Relaxed structures: P63mc AlN(11-20) on Pcca BiGaO3(001)

1 cell of AlN(11-20) on 1 of BiGaO3(001), with [0001] along [010]; the film is strained by +3.5% and +0.8% in the plane and −0.8% along its normal. The learned potential PET-MAD placed the film on the substrate, for up to three pairs of terminations. DFT then relaxed up to 6 Å on each side of the interface, with the rest of the substrate held and the rest of the film rigid, and the same atoms of each slab alone.

The interface (24 Al, 8 Bi, 8 Ga, 24 N and 24 O atoms), relaxed in r2SCAN+rVV10:
88
Lattice="5.1431 0 0 0 5.4134 0 0 0 51.2" pbc="T T F"
O 3.397 3.028 6.84
Bi 4.869 4.145 7.85
Ga 2.709 2.04 8.181
O 0.915 2.176 8.498
O 3.631 0.543 8.77
O 3.619 3.261 9.466
O 0.881 4.848 9.961
Bi 5.062 1.34 10.268
Ga 2.452 4.161 10.611
O 1.88 2.678 11.624
O 3.313 5.403 11.684
Ga 2.572 1.353 12.737
Bi 0 4.06 13.002
O 1.187 0.512 13.623
O 3.956 2.194 13.623
O 1.187 3.219 14.631
O 3.956 4.901 14.631
Bi 0 1.353 15.252
Ga 2.572 4.06 15.517
O 1.854 0 16.597
O 3.289 2.707 16.597
Ga 2.572 1.353 17.676
Bi 0 4.06 17.941
O 3.956 0.512 18.562
O 1.187 2.194 18.562
O 3.956 3.219 19.57
O 1.187 4.901 19.57
Bi 0 1.353 20.191
Ga 2.572 4.06 20.456
O 3.317 0.12 21.331
O 1.864 2.869 21.75
Ga 2.734 1.344 22.609
Bi 0.39 3.927 23.035
O 4.278 2.058 23.254
O 1.594 0.335 23.597
O 1.466 3.155 24.692
Bi 0.076 1.218 25.306
Ga 2.427 4.256 25.922
O 4.306 4.273 25.967
O 2.021 0.67 26.209
N 4.397 1.8 27.546
N 1.783 3.452 27.542
Al 5.003 3.554 27.506
Al 2.522 1.692 27.588
Al 5.047 0.844 29.03
N 4.39 4.47 29.033
N 1.83 0.797 29.085
Al 2.458 4.426 29.053
Al 2.469 1.723 30.605
N 4.402 1.74 30.588
N 1.827 3.517 30.589
Al 5.032 3.535 30.576
N 1.828 0.813 32.135
Al 5.036 0.825 32.123
Al 2.464 4.434 32.126
N 4.4 4.442 32.12
Al 2.464 1.73 33.663
N 4.399 1.735 33.663
N 1.829 3.524 33.664
Al 5.037 3.529 33.663
N 1.829 0.817 35.201
Al 5.037 0.822 35.201
Al 2.464 4.436 35.201
N 4.399 4.441 35.201
Al 2.464 1.73 36.739
N 4.399 1.735 36.738
N 1.829 3.524 36.739
Al 5.037 3.529 36.739
N 1.829 0.817 38.277
Al 5.037 0.822 38.276
Al 2.464 4.436 38.276
N 4.399 4.441 38.276
Al 2.465 1.731 39.81
N 4.397 1.735 39.811
N 1.826 3.523 39.811
Al 5.036 3.527 39.81
N 1.829 0.826 41.346
Al 5.035 0.818 41.328
Al 2.462 4.441 41.328
N 4.4 4.432 41.346
Al 2.451 1.743 42.931
N 4.385 1.738 42.897
N 1.815 3.522 42.898
Al 5.023 3.516 42.932
Al 5.138 0.647 44.206
Al 2.566 4.613 44.209
N 1.766 0.796 44.369
N 4.337 4.464 44.368

The strained slab of P63mc AlN(11-20) alone (24 Al and 24 N atoms), relaxed in r2SCAN+rVV10:
48
Lattice="5.1431 0 0 0 5.4134 0 0 0 30.24" pbc="T T F"
N 4.343 1.752 6.707
N 1.772 3.498 6.707
Al 2.568 1.898 6.87
Al 5.14 3.353 6.87
N 1.817 0.812 8.188
Al 5.024 0.806 8.15
Al 2.453 4.444 8.15
N 4.388 4.439 8.188
N 4.404 1.722 9.739
N 1.833 3.529 9.739
Al 2.465 1.729 9.753
Al 5.037 3.521 9.753
N 1.829 0.812 11.278
Al 5.037 0.818 11.274
Al 2.466 4.432 11.274
N 4.4 4.438 11.278
Al 2.466 1.725 12.814
N 4.401 1.73 12.814
N 1.831 3.519 12.815
Al 5.039 3.524 12.814
N 1.831 0.813 14.352
Al 5.039 0.818 14.352
Al 2.466 4.432 14.352
N 4.401 4.437 14.352
Al 2.466 1.725 15.89
N 4.401 1.73 15.889
N 1.831 3.519 15.89
Al 5.039 3.524 15.889
N 1.831 0.813 17.428
Al 5.039 0.818 17.427
Al 2.466 4.432 17.427
N 4.401 4.437 17.427
Al 2.467 1.727 18.961
N 4.399 1.731 18.962
N 1.828 3.518 18.962
Al 5.038 3.523 18.96
N 1.831 0.822 20.497
Al 5.037 0.813 20.479
Al 2.464 4.436 20.479
N 4.402 4.428 20.497
N 4.387 1.734 22.048
N 1.817 3.518 22.049
Al 2.453 1.739 22.082
Al 5.025 3.512 22.083
Al 5.14 0.642 23.357
Al 2.568 4.608 23.36
N 1.768 0.791 23.519
N 4.339 4.459 23.519
